Relaxed crystal structures

KAu2Bi (Cmcm), relaxed in r2SCAN+rVV10:
{"group": "Cmcm", "cell": {"a": 4.915, "b": 12.519, "c": 7.699}, "sites": [["K", "4c", 0, 0.0622, 0.25], ["Au", "8f", 0, 0.2318, 0.5698], ["Bi", "4c", 0, 0.3558, 0.25]]}

KTi3Bi5 (P6/mmm), relaxed in r2SCAN+rVV10:
{"group": "P6/mmm", "cell": {"a": 5.75, "c": 9.189}, "sites": [["K", "1a", 0, 0, 0], ["Ti", "3g", 0.5, 0, 0.5], ["Bi", "1b", 0, 0, 0.5], ["Bi", "4h", "1/3", "2/3", 0.2325]]}

KTi3Bi5 (P6/mmm), relaxed in r2SCAN:
{"group": "P6/mmm", "cell": {"a": 5.775, "c": 9.365}, "sites": [["K", "1a", 0, 0, 0], ["Ti", "3g", 0.5, 0, 0.5], ["Bi", "1b", 0, 0, 0.5], ["Bi", "4h", "1/3", "2/3", 0.2379]]}

KAu4In4 (I4/m), relaxed in r2SCAN+rVV10:
{"group": "I4/m", "cell": {"a": 9.414, "c": 5.202}, "sites": [["K", "2b", 0, 0, 0.5], ["Au", "8h", 0.1769, 0.3169, 0], ["In", "8h", 0.3809, 0.114, 0]]}

KBi2 (Fd-3m), relaxed in r2SCAN+rVV10:
{"group": "Fd-3m", "origin": 2, "cell": {"a": 9.438}, "sites": [["K", "8b", 0.375, 0.375, 0.375], ["Bi", "16c", 0, 0, 0]]}

KHf3Bi5 (P6/mmm), relaxed in r2SCAN+rVV10:
{"group": "P6/mmm", "cell": {"a": 6.037, "c": 9.063}, "sites": [["K", "1a", 0, 0, 0], ["Hf", "3g", 0.5, 0, 0.5], ["Bi", "1b", 0, 0, 0.5], ["Bi", "4h", "1/3", "2/3", 0.2203]]}

K4In13Bi10 (I-43m), relaxed in r2SCAN+rVV10:
{"group": "I-43m", "cell": {"a": 12.505}, "sites": [["K", "8c", 0.1868, 0.1868, 0.1868], ["In", "2a", 0, 0, 0], ["In", "24g", 0.4202, 0.4202, 0.1418], ["Bi", "8c", 0.3613, 0.3613, 0.3613], ["Bi", "12d", 0.25, 0.5, 0]]}

K4AuIn12Bi10 (I-43m), relaxed in r2SCAN+rVV10:
{"group": "I-43m", "cell": {"a": 12.412}, "sites": [["K", "8c", 0.1805, 0.1805, 0.1805], ["Au", "2a", 0, 0, 0], ["In", "24g", 0.4187, 0.4187, 0.1445], ["Bi", "8c", 0.3674, 0.3674, 0.3674], ["Bi", "12d", 0.25, 0.5, 0]]}

K4In14Bi9 (R3m), relaxed in r2SCAN+rVV10:
{"group": "R3m", "cell": {"a": 17.621, "c": 10.756}, "sites": [["K", "3a", 0, 0, 0.372], ["K", "9b", 0.1228, 0.8772, 0.865], ["In", "3a", 0, 0, -0.0104], ["In", "3a", 0, 0, 0.7251], ["In", "9b", 0.9126, 0.0874, 0.6521], ["In", "9b", 0.188, 0.812, 0.5283], ["In", "18c", 0.5319, 0.9038, 0.9081], ["Bi", "9b", 0.2415, 0.7585, 0.7588], ["Bi", "18c", -0.0014, 0.7488, 0.5033]]}

KHf3Bi5 (P6/mmm), no spin, relaxed in r2SCAN+rVV10:
{"group": "P6/mmm", "cell": {"a": 6.037, "c": 9.062}, "sites": [["K", "1a", 0, 0, 0], ["Hf", "3g", 0.5, 0, 0.5], ["Bi", "1b", 0, 0, 0.5], ["Bi", "4h", "1/3", "2/3", 0.2203]]}

KAu4In4 (P42/nmc), relaxed in r2SCAN+rVV10:
{"group": "P4_2/nmc", "origin": 1, "cell": {"a": 6.961, "c": 9.038}, "sites": [["K", "2a", 0, 0, 0], ["Au", "8g", 0, 0.2999, 0.3262], ["In", "8g", 0, 0.2538, 0.6303]]}

KHf3Bi5 (R3m), relaxed in r2SCAN+rVV10:
{"group": "R3m", "cell": {"a": 6.031, "c": 29.084}, "sites": [["K", "3a", 0, 0, 0.1384], ["Hf", "9b", 0.5003, 0.4997, 0.0117], ["Bi", "3a", 0, 0, 0.0069], ["Bi", "3a", 0, 0, 0.2579], ["Bi", "3a", 0, 0, 0.4319], ["Bi", "3a", 0, 0, 0.5896], ["Bi", "3a", 0, 0, 0.7654]]}

KHf3Bi5 (P63/mcm), relaxed in r2SCAN+rVV10:
{"group": "P6_3/mcm", "cell": {"a": 9.493, "c": 6.016}, "sites": [["K", "2b", 0, 0, 0], ["Hf", "6g", 0.6143, 0, 0.25], ["Bi", "6g", 0.2963, 0, 0.25], ["Bi", "4d", "1/3", "2/3", 0]]}
